Relaxed point defects in HgBeTe2 (I-42d)

Each is one defect in a periodic cell, named by the atoms that it adds and removes. Nearby atoms may have rearranged, and its site needn't be the most stable one. Unless it was free, the lattice is the bulk crystal's, which may come from another functional.

Bi in place of one Te atom (Be24BiHg24Te47, atomic moments summing to 0.7 μB), relaxed in r2SCAN+rVV10:
96
Lattice="-9.1902 -9.1902 -5.9018 9.1902 -9.1902 -5.9018 6.1268 -6.1268 11.8035" pbc="T T T"
Hg -0.015 -18.206 -11.611
Hg -0.01 -15.489 -9.047
Te -4.615 -13.454 -7.366
Te 1.51 -13.536 -7.445
Te 1.523 -19.637 -7.338
Hg -3.066 -15.306 -5.909
Hg 3.052 -15.301 -5.88
Be 0.013 -12.286 -5.932
Be 6.119 -12.264 -5.893
Be -6.132 -12.234 -5.881
Hg 3.066 -9.19 -5.893
Te 4.922 -19.921 -4.42
Te 1.211 -16.859 -4.417
Te -1.186 -13.807 -4.438
Te 4.915 -13.788 -4.409
Te -4.871 -10.738 -4.403
Te 1.216 -10.744 -4.444
Te 7.312 -10.715 -4.423
Te -1.203 -7.659 -4.422
Te 4.919 -7.663 -4.426
Bi -7.087 -7.648 -4.416
Hg 9.181 -12.235 -2.981
Be 0.008 -9.204 -2.955
Hg 3.072 -6.126 -2.961
Hg 3.069 -18.388 -2.949
Be 0.007 -15.329 -2.939
Be 6.13 -15.322 -2.93
Hg -3.019 -12.287 -2.946
Hg 3.058 -12.254 -2.938
Be 6.11 -9.203 -2.928
Hg -3.062 -6.149 -2.937
Be -6.071 -9.276 -2.837
Te 4.582 -22.631 -1.47
Te -1.537 -16.523 -1.467
Te 4.603 -16.544 -1.46
Te 1.537 -14.116 -1.469
Te 7.673 -14.103 -1.475
Te -1.513 -10.406 -1.466
Te 4.578 -10.404 -1.465
Te 1.535 -7.979 -1.485
Te 7.639 -7.998 -1.458
Te -1.534 -4.273 -1.468
Te -4.568 -7.987 -1.416
Hg 6.106 -18.412 0.048
Be -3.058 -15.306 0.012
Be 3.073 -15.321 0.005
Be 9.192 -15.324 0.01
Hg 0.013 -12.254 0.002
Hg 12.246 -12.286 0.037
Hg 6.143 -12.242 -0.018
Be -3.03 -9.198 0.034
Be 3.06 -9.179 0.004
Be 9.185 -9.2 0.014
Hg 0.01 -6.122 -0.011
Te 4.235 -19.92 1.502
Te 7.981 -16.862 1.48
Te 1.848 -16.849 1.475
Te -1.848 -13.779 1.485
Te 4.3 -13.786 1.463
Te 10.393 -13.811 1.514
Te 1.865 -10.716 1.475
Te 7.975 -10.726 1.488
Te -1.837 -7.647 1.486
Te 4.273 -7.645 1.477
Te 1.853 -4.59 1.478
Be 9.188 -18.401 2.949
Hg -0.017 -15.344 2.946
Be 3.098 -12.252 2.929
Hg 0.021 -9.178 2.944
Be 3.048 -18.37 2.968
Hg 6.138 -15.32 2.951
Hg 12.259 -15.339 2.984
Be 9.176 -12.263 2.967
Be -3.059 -12.25 2.962
Hg 6.123 -9.181 2.951
Be 3.067 -6.117 2.961
Te 4.602 -17.173 4.427
Te 10.705 -17.186 4.441
Te 1.559 -13.467 4.373
Te 7.65 -13.465 4.449
Te -1.532 -11.011 4.413
Te 4.607 -11.037 4.429
Te 10.706 -11.043 4.424
Te 1.543 -7.334 4.435
Te 4.601 -4.915 4.437
Be 0.069 -12.171 5.798
Hg 3.067 -15.303 5.891
Be 6.13 -12.235 5.923
Be 12.238 -12.238 5.901
Hg 3.106 -9.161 5.903
Hg 9.188 -9.191 5.894
Te 1.258 -10.702 7.366
Te 7.341 -10.696 7.409
Te 4.938 -7.638 7.405
Be 6.137 -9.156 8.903
Te 7.63 -7.907 10.424

K in place of one Hg atom (Be12Hg11KTe24, atomic moments summing to 0.7 μB), relaxed in r2SCAN+rVV10:
48
Lattice="3.0634 -9.1902 -5.9018 3.0634 9.1902 -5.9018 9.1902 -3.0634 5.9018" pbc="T T T"
Hg 6.274 -3.073 -8.836
Te 7.693 -1.161 -7.375
Te 4.619 1.221 -7.401
Te 4.646 -4.889 -7.338
Be 6.188 -6.102 -5.866
Hg 3.095 -3.046 -5.878
Hg 9.203 -3.003 -5.859
Be 6.129 0.015 -5.9
Hg 3.06 3.028 -5.894
K 14.803 -3.031 -5.849
Te 5.022 -7.67 -4.488
Te 4.945 4.563 -4.466
Te 7.38 -4.546 -4.414
Te 4.922 -1.487 -4.413
Te 11.104 -1.533 -4.426
Te 7.369 1.52 -4.408
Te 13.164 -4.956 -4.061
Hg 3.185 -6.194 -3.029
Be 6.143 -3.03 -2.955
Be 6.152 3.06 -2.962
Hg 9.161 6.112 -2.991
Be 6.161 -9.138 -2.95
Hg 9.218 -6.076 -2.92
Be 12.2 -3.095 -2.864
Hg 3.034 -0.022 -2.861
Hg 9.228 -0.008 -2.925
Te 10.458 -10.063 -1.792
Te 7.644 -7.904 -1.45
Te 4.625 -4.285 -1.508
Te 1.554 -1.897 -1.456
Te 7.65 -1.819 -1.452
Te 4.609 1.881 -1.493
Te 10.758 1.857 -1.472
Te 7.64 4.311 -1.468
Te 10.659 -4.233 -1.351
Be 3.073 -3.101 -0.056
Be 9.169 3.052 -0.05
Be 9.184 -9.118 0.016
Hg 6.108 -6.072 0.02
Hg 6.04 -0.022 0.014
Be 9.132 -3.024 0.074
Te 7.913 1.536 1.401
Te 10.453 -7.683 1.485
Te 7.992 -4.602 1.531
Te 4.216 -1.567 1.471
Te 10.397 -1.507 1.524
Be 9.233 0.122 2.921
Be 9.272 -6.153 2.961

K in place of one Hg atom (Be24Hg23KTe48, charge -1), relaxed in r2SCAN+rVV10:
96
Lattice="-9.1902 -9.1902 -5.9018 9.1902 -9.1902 -5.9018 6.1268 -6.1268 11.8035" pbc="T T T"
Hg 0.045 -15.332 -8.952
Te 1.547 -19.559 -7.404
Te -4.545 -13.512 -7.386
Te 1.515 -13.459 -7.389
Hg 2.95 -15.415 -5.952
Be -6.084 -12.294 -5.955
Hg 3.046 -21.418 -5.888
Hg -3.015 -15.357 -5.929
Be 6.002 -12.342 -5.882
Be 0.008 -12.243 -5.902
Hg 3.056 -9.193 -5.897
K 8.999 -9.286 -5.522
Te 4.917 -19.853 -4.467
Te 4.777 -13.914 -4.464
Te -4.916 -10.721 -4.451
Te 4.921 -7.652 -4.454
Te 1.143 -16.891 -4.416
Te -1.213 -13.78 -4.43
Te 1.213 -10.717 -4.412
Te -1.224 -7.648 -4.433
Te -7.102 -7.499 -4.358
Te 6.932 -11.091 -4.068
Hg 3.055 -18.382 -2.958
Hg -3.06 -12.231 -2.966
Hg 9.228 -12.245 -2.979
Be 0 -9.17 -2.954
Hg -3.073 -6.094 -2.957
Hg 3.069 -6.114 -2.985
Be -0.015 -15.308 -2.947
Be 6.093 -15.318 -2.946
Hg 3.094 -12.247 -2.942
Be 6.028 -9.207 -2.898
Be -6.059 -9.141 -2.949
Te 4.544 -22.498 -1.541
Te -1.552 -16.501 -1.467
Te 4.576 -16.538 -1.464
Te 1.526 -14.109 -1.476
Te 7.658 -14.122 -1.483
Te -1.518 -10.391 -1.48
Te -4.544 -7.968 -1.467
Te 7.675 -7.998 -1.537
Te 1.512 -7.937 -1.476
Te -1.557 -4.24 -1.468
Te 4.489 -10.354 -1.384
Be 3.022 -21.378 -0.058
Hg 6.097 -12.27 -0.06
Hg 6.115 -18.376 0.011
Hg -0.037 -18.335 0.043
Be -3.059 -15.274 0.013
Be 3.042 -15.325 0.009
Be 9.172 -15.308 0.01
Hg -0.001 -12.258 0.001
Be -3.028 -9.151 -0.003
Be 9.16 -9.212 -0.025
Hg -0.027 -6.088 -0.018
Be 2.983 -9.147 0.063
Te 7.941 -10.737 1.44
Te 4.261 -19.907 1.468
Te 1.836 -16.829 1.501
Te 7.974 -16.844 1.482
Te -1.856 -13.752 1.494
Te 4.256 -13.778 1.464
Te 10.393 -13.777 1.483
Te 1.807 -10.7 1.507
Te -1.841 -7.633 1.492
Te 4.275 -7.63 1.488
Te 1.868 -4.594 1.453
Be 3.068 -18.377 2.945
Hg 6.108 -15.31 2.938
Be -3.092 -12.185 2.924
Be 3.062 -12.235 2.941
Be 9.166 -12.238 2.935
Be 9.189 -18.362 2.96
Hg -0.048 -15.32 3.024
Hg 12.294 -15.256 3.006
Hg -0.018 -9.162 3.01
Hg 6.135 -9.182 2.95
Be 3.07 -6.097 2.961
Te 4.592 -17.164 4.427
Te 10.717 -17.151 4.423
Te 7.651 -13.468 4.415
Te 1.541 -13.436 4.412
Te -1.532 -11.03 4.445
Te 4.587 -11.023 4.419
Te 10.646 -10.982 4.422
Te 1.541 -7.303 4.434
Te 4.597 -4.879 4.437
Hg 3.051 -15.3 5.89
Be 6.114 -12.262 5.877
Be 0.099 -12.149 5.912
Hg 3.141 -9.096 5.914
Te 7.318 -10.747 7.351
Te 1.292 -10.611 7.362
Te 4.96 -7.608 7.413
Be 6.165 -9.207 8.846
Te 7.72 -8.082 10.289

Sn in place of one Te atom (Be12Hg12SnTe23, charge -2), loosely relaxed in r2SCAN+rVV10:
48
Lattice="3.0634 -9.1902 -5.9018 3.0634 9.1902 -5.9018 9.1902 -3.0634 5.9018" pbc="T T T"
Hg 6.05 -2.987 -8.905
Be 9.225 -0.028 -8.812
Te 4.575 -4.871 -7.418
Te 7.655 -1.231 -7.38
Te 4.6 1.23 -7.423
Be 6.146 -6.084 -6.011
Be 6.089 -0.001 -5.943
Hg 3.083 3.007 -5.9
Hg 3.028 -3.113 -5.808
Hg 9.171 -3.043 -5.833
Hg 3.275 -9.033 -5.55
Sn 5.26 -7.658 -4.461
Te 13.383 -4.567 -4.493
Te 7.351 1.53 -4.474
Te 7.322 -4.591 -4.426
Te 4.897 -1.507 -4.422
Te 11.051 -1.514 -4.411
Te 4.889 4.619 -4.441
Hg 3.317 -6.298 -3.286
Be 6.145 3.069 -3.024
Hg 9.147 -6.14 -2.907
Be 12.233 -3.083 -2.93
Be 6.1 -3.048 -2.94
Hg 3.003 -0.03 -2.871
Hg 9.187 0.022 -2.946
Te 4.626 1.877 -1.552
Te 10.707 -4.293 -1.451
Te 4.553 -4.237 -1.498
Te 1.47 -1.879 -1.465
Te 7.641 -1.824 -1.473
Te 10.717 1.851 -1.46
Te 7.627 4.297 -1.498
Te 10.735 -10.416 -1.445
Te 7.661 -8.013 -1.419
Hg 6.099 -6.07 -0.102
Be 9.226 -9.178 0.002
Be 3.049 -3.057 -0.039
Be 9.169 -3.062 -0.004
Hg 6.042 -0.006 0.034
Be 9.132 3.058 -0.027
Te 10.379 -7.704 1.546
Te 7.965 -4.594 1.461
Te 4.261 -1.591 1.513
Te 10.368 -1.531 1.491
Te 7.931 1.534 1.459
Be 9.181 -6.132 2.928
Hg 6.167 -3.041 2.975
Be 9.13 0.006 2.953

Sn in place of one Te atom (Be12Hg12SnTe23), loosely relaxed in r2SCAN+rVV10:
48
Lattice="3.0634 -9.1902 -5.9018 3.0634 9.1902 -5.9018 9.1902 -3.0634 5.9018" pbc="T T T"
Hg 6.189 0.123 -11.591
Hg 6.038 -3.069 -8.901
Hg 6.461 2.681 -8.843
Be 9.253 -0.091 -8.547
Te 4.578 -4.94 -7.347
Te 7.581 -1.247 -7.338
Te 4.543 1.207 -7.348
Be 6.326 -6.096 -6.07
Be 6.06 0 -5.876
Hg 3.018 -3.116 -5.779
Hg 9.193 -3.059 -5.829
Sn 5.152 -7.692 -4.675
Te 13.404 -4.585 -4.456
Te 7.365 1.527 -4.472
Te 7.323 -4.604 -4.425
Te 4.882 -1.525 -4.398
Te 11.042 -1.518 -4.41
Te 4.898 4.636 -4.444
Be 6.182 3.092 -3.055
Hg 9.201 -6.104 -2.957
Be 12.255 3.006 -2.997
Be 6.084 -3.065 -2.946
Be 12.224 -3.091 -2.927
Hg 2.983 -0.033 -2.907
Hg 9.173 0.005 -2.938
Te 4.682 1.855 -1.628
Te 10.693 -10.401 -1.49
Te 4.543 -4.239 -1.471
Te 1.422 -1.86 -1.496
Te 7.641 -1.858 -1.479
Te 10.704 1.851 -1.489
Te 7.638 4.348 -1.535
Te 7.694 -7.937 -1.401
Te 10.727 -4.309 -1.434
Be 2.979 -3.021 -0.053
Be 9.247 -9.192 0.047
Hg 6.098 -6.046 -0.023
Be 9.179 -3.069 -0.006
Hg 6.156 0.046 -0.044
Hg 12.235 0.022 0.019
Be 9.165 3.082 -0.045
Te 4.099 -1.32 1.414
Te 7.974 -4.59 1.465
Te 10.379 -1.526 1.473
Te 7.97 1.556 1.457
Te 10.48 -7.791 1.601
Hg 6.109 -2.978 2.91
Be 9.17 -0.005 2.95

Sn in place of one Te atom (Be12Hg12SnTe23, charge +2), relaxed in r2SCAN+rVV10:
48
Lattice="3.0634 -9.1902 -5.9018 3.0634 9.1902 -5.9018 9.1902 -3.0634 5.9018" pbc="T T T"
Hg 6.184 0.062 -11.52
Hg 6.058 -3.097 -8.934
Hg 5.823 3.274 -8.602
Be 9.375 -0.256 -8.526
Te 7.589 -1.255 -7.373
Te 4.581 1.159 -7.415
Te 4.589 -4.962 -7.338
Be 6.323 -5.972 -5.967
Hg 3.123 -3.015 -5.932
Hg 9.271 -3.049 -5.881
Be 6.128 0.01 -5.89
Hg 3.056 3.043 -5.89
Hg 9.185 3.032 -5.838
Sn 5.249 -7.879 -4.609
Te 13.395 -4.625 -4.466
Te 7.385 -4.529 -4.414
Te 4.893 -1.491 -4.418
Te 11.05 -1.475 -4.442
Te 7.326 1.516 -4.419
Te 4.902 4.594 -4.445
Hg 9.252 -6.09 -3
Be 12.212 -3.082 -3.008
Be 6.112 -3.026 -2.983
Be 6.128 3.075 -2.997
Hg 2.986 -0.031 -2.948
Hg 9.183 0.003 -2.924
Te 10.748 -10.439 -1.45
Te 7.698 -7.929 -1.474
Te 4.632 -4.296 -1.48
Te 10.731 -4.263 -1.484
Te 7.646 -1.856 -1.488
Te 1.459 -1.844 -1.473
Te 4.594 1.816 -1.489
Te 10.735 1.828 -1.495
Te 7.64 4.296 -1.52
Be 2.998 -3.067 -0.066
Be 9.184 3.025 -0.054
Be 9.242 -9.203 -0.014
Be 9.185 -3.063 -0.026
Hg 6.206 0.016 -0.013
Te 10.396 -7.592 1.398
Te 7.958 -4.576 1.437
Te 4.168 -1.422 1.407
Te 10.395 -1.539 1.459
Te 7.996 1.528 1.48
Be 9.151 -6.106 2.933
Hg 6.174 -3.047 2.983
Be 9.193 -0.044 2.96

Sn in place of one Te atom (Be12Hg12SnTe23, charge +4), relaxed in r2SCAN+rVV10:
48
Lattice="3.0634 -9.1902 -5.9018 3.0634 9.1902 -5.9018 9.1902 -3.0634 5.9018" pbc="T T T"
Hg 6.398 -2.839 -9.107
Be 9.502 -0.4 -8.409
Hg 5.928 3.231 -8.221
Te 4.584 -4.821 -7.429
Te 4.559 1.097 -7.316
Te 7.685 -1.282 -7.242
Be 6.5 -5.698 -6.313
Hg 3.07 -2.807 -5.852
Be 12.228 0.001 -5.882
Hg 3.055 3.061 -5.862
Hg 9.25 -3.181 -5.765
Be 6.165 -0.004 -5.84
Be 6.154 6.121 -5.801
Hg 9.217 2.988 -5.744
Sn 3.541 -6.546 -5.27
Te 4.954 -1.5 -4.364
Te 11.068 -1.531 -4.417
Te 7.359 1.495 -4.366
Te 4.962 4.529 -4.414
Te 7.297 -4.696 -4.345
Te 13.382 -4.703 -4.337
Hg 9.068 5.856 -3.181
Hg 9.274 -6.205 -3.005
Be 6.133 -3.067 -2.964
Be 12.219 -3.056 -2.963
Hg 3.069 0.081 -3.016
Hg 9.222 -0.032 -2.911
Be 6.161 3.015 -2.909
Be 12.323 3.069 -2.851
Te 10.754 -10.406 -1.487
Te 10.674 -4.278 -1.536
Te 7.658 -1.877 -1.486
Te 1.671 -1.844 -1.473
Te 4.64 1.788 -1.464
Te 10.778 1.82 -1.481
Te 7.702 -7.928 -1.44
Te 4.703 -4.243 -1.359
Te 7.671 4.224 -1.426
Hg 11.874 5.645 -0.35
Be 9.186 -3.076 -0.035
Hg 6.215 -0.036 0.006
Be 9.214 2.966 -0.019
Te 10.486 -7.665 1.447
Te 10.399 -1.561 1.436
Te 8.093 -4.656 1.476
Te 4.292 -1.475 1.507
Te 8.009 1.474 1.456
Be 9.237 -0.04 2.885

Sn in place of one Te atom (Be12Hg12SnTe23, charge -1, atomic moments summing to 0.6 μB), loosely relaxed in r2SCAN+rVV10:
48
Lattice="3.0634 -9.1902 -5.9018 3.0634 9.1902 -5.9018 9.1902 -3.0634 5.9018" pbc="T T T"
Hg 6.26 0.168 -11.511
Hg 6.044 -3.026 -8.893
Be 9.238 -0.036 -8.719
Te 4.578 -4.912 -7.38
Te 7.625 -1.222 -7.375
Te 4.546 1.213 -7.366
Be 6.244 -6.097 -6.04
Be 6.078 -0.002 -5.912
Hg 3.052 3.059 -5.877
Hg 3.027 -3.122 -5.792
Hg 9.184 -3.047 -5.845
Sn 5.19 -7.653 -4.527
Te 13.399 -4.575 -4.474
Te 7.354 1.529 -4.472
Te 7.326 -4.595 -4.431
Te 4.892 -1.519 -4.413
Te 11.044 -1.515 -4.413
Te 4.894 4.629 -4.439
Hg 3.316 -6.421 -3.058
Be 6.161 3.081 -3.035
Hg 9.177 -6.121 -2.935
Be 6.092 -3.06 -2.947
Be 12.223 -3.092 -2.933
Hg 2.99 -0.039 -2.889
Hg 9.178 0.014 -2.941
Te 4.654 1.856 -1.59
Te 10.714 -10.414 -1.467
Te 4.548 -4.244 -1.487
Te 1.446 -1.862 -1.464
Te 7.643 -1.847 -1.48
Te 10.712 1.854 -1.473
Te 7.637 4.319 -1.513
Te 7.679 -7.971 -1.418
Te 10.719 -4.308 -1.443
Hg 6.101 -6.061 -0.061
Be 9.236 -9.183 0.021
Be 9.176 -3.071 -0.008
Be 3.02 -3.044 -0.046
Hg 6.1 0.013 -0.005
Be 9.15 3.071 -0.034
Te 7.975 -4.6 1.464
Te 4.213 -1.492 1.465
Te 10.369 -1.533 1.484
Te 7.951 1.543 1.458
Te 10.435 -7.751 1.578
Be 9.198 -6.158 2.923
Hg 6.142 -3.016 2.931
Be 9.148 -0.001 2.953

Sn in place of one Te atom (Be12Hg12SnTe23, charge +3, atomic moments summing to 0.6 μB), relaxed in r2SCAN+rVV10:
48
Lattice="3.0634 -9.1902 -5.9018 3.0634 9.1902 -5.9018 9.1902 -3.0634 5.9018" pbc="T T T"
Hg 6.103 -0.001 -11.755
Hg 6.073 -3.124 -8.92
Hg 5.777 3.319 -8.528
Be 9.427 -0.343 -8.442
Te 4.563 -4.94 -7.351
Te 7.568 -1.255 -7.373
Te 4.568 1.166 -7.39
Be 6.328 -5.919 -6.086
Hg 9.226 -3.052 -5.852
Hg 3.097 -3.011 -5.908
Be 6.125 0.02 -5.882
Be 12.259 0.015 -5.874
Be 6.076 6.133 -5.92
Hg 9.143 3.035 -5.824
Sn 5.373 -8.076 -4.715
Te 7.336 -4.6 -4.398
Te 13.441 -4.604 -4.429
Te 4.911 -1.513 -4.435
Te 11.036 -1.49 -4.431
Te 7.316 1.51 -4.393
Te 4.897 4.593 -4.44
Hg 9.257 -6.097 -2.984
Be 12.214 -3.073 -2.989
Be 6.098 -3.049 -2.981
Hg 3.017 -0.016 -3.036
Be 6.139 3.098 -3
Be 12.186 3.111 -2.961
Hg 9.2 0.015 -2.912
Hg 9.296 6.084 -2.838
Te 10.735 -10.365 -1.45
Te 7.67 -7.91 -1.461
Te 10.73 -4.272 -1.484
Te 7.659 -1.876 -1.513
Te 1.52 -1.84 -1.503
Te 4.595 1.788 -1.495
Te 10.727 1.858 -1.483
Te 7.62 4.31 -1.491
Te 4.614 -4.271 -1.448
Be 9.188 -3.064 -0.034
Hg 6.294 0.026 -0.04
Hg 12.223 -0.007 0.011
Be 9.199 3.07 -0.046
Te 10.376 -7.572 1.425
Te 7.943 -4.571 1.425
Te 4.192 -1.389 1.405
Te 10.377 -1.536 1.455
Te 8.016 1.566 1.484
Be 9.2 -0.021 2.934

Sn in place of one Te atom (Be24Hg24SnTe47, charge +1, atomic moments summing to 0.6 μB), relaxed in r2SCAN+rVV10:
96
Lattice="-9.1902 -9.1902 -5.9018 9.1902 -9.1902 -5.9018 6.1268 -6.1268 11.8035" pbc="T T T"
Hg -0.069 -18.272 -11.628
Hg 0.056 -15.637 -9.069
Te 1.46 -13.527 -7.488
Te 1.47 -19.604 -7.374
Te -4.624 -13.418 -7.366
Be -0.026 -18.347 -5.876
Hg 2.961 -15.212 -5.87
Be 0.01 -12.276 -5.948
Be 6.095 -12.273 -5.89
Be -6.154 -12.215 -5.884
Hg 3.04 -9.182 -5.884
Sn -7.207 -7.495 -4.769
Te -1.212 -13.789 -4.461
Te 4.915 -19.908 -4.408
Te 1.208 -16.845 -4.407
Te 4.895 -13.8 -4.407
Te 1.204 -10.747 -4.445
Te 7.281 -10.726 -4.402
Te -4.914 -10.643 -4.447
Te 4.898 -7.659 -4.418
Te -1.181 -7.643 -4.428
Hg 9.166 -12.289 -3.022
Be 0.014 -9.199 -2.962
Hg -3.033 -6.119 -2.997
Hg 3.066 -6.098 -2.967
Hg 3.052 -18.386 -2.933
Be -0.017 -15.309 -2.947
Be 6.109 -15.334 -2.923
Hg -2.992 -12.274 -2.909
Hg 3.048 -12.245 -2.937
Be 6.088 -9.186 -2.907
Be -5.878 -9.51 -2.626
Te 4.541 -22.653 -1.473
Te 4.597 -16.557 -1.452
Te -1.547 -16.505 -1.469
Te 1.526 -14.108 -1.476
Te 7.666 -14.115 -1.49
Te -1.53 -10.372 -1.465
Te 4.561 -10.398 -1.454
Te 1.536 -7.971 -1.493
Te -1.545 -4.27 -1.453
Te 7.614 -7.975 -1.443
Te -4.617 -7.902 -1.436
Hg -0.011 -18.361 -0.014
Be -3.067 -15.278 0.006
Be 3.066 -15.315 -0.003
Be 9.188 -15.317 -0.006
Hg 0.014 -12.251 0
Hg 6.173 -12.222 -0.048
Be -3.062 -9.183 0.026
Be 3.04 -9.165 0.015
Hg -0.01 -6.145 -0.024
Hg 6.084 -6.095 -0.014
Hg 6.068 -18.398 0.105
Hg 12.228 -12.261 0.055
Te 4.335 -13.779 1.409
Te 4.251 -19.961 1.541
Te 7.986 -16.851 1.467
Te 1.851 -16.846 1.468
Te -1.852 -13.76 1.476
Te 10.385 -13.795 1.496
Te 1.845 -10.708 1.486
Te 7.984 -10.716 1.48
Te -1.853 -7.664 1.505
Te 4.267 -7.645 1.481
Te 1.851 -4.594 1.455
Be 9.173 -18.4 2.943
Hg -0.044 -15.36 2.915
Hg 6.133 -15.314 2.932
Be 3.161 -12.241 2.87
Hg 6.145 -9.161 2.931
Be 3.055 -6.112 2.945
Be 3.047 -18.372 2.959
Hg 12.213 -15.362 2.985
Be -3.075 -12.282 2.98
Be 9.177 -12.251 2.964
Hg -0.029 -9.226 2.978
Te 1.646 -13.488 4.277
Te 4.601 -17.168 4.412
Te 7.649 -13.461 4.431
Te 4.629 -11.026 4.405
Te 10.705 -11.039 4.433
Te 1.52 -7.33 4.41
Te 4.573 -4.879 4.425
Te 10.679 -17.194 4.451
Te -1.553 -11.11 4.524
Be 0.347 -12.126 5.72
Hg 3.161 -9.101 5.826
Hg 3.134 -15.269 5.855
Be 6.145 -12.219 5.908
Be 12.228 -12.234 5.916
Te 1.303 -10.65 7.345
Te 7.335 -10.681 7.396
Te 4.934 -7.614 7.402
Be 6.115 -9.166 8.891
Te 7.613 -7.917 10.397
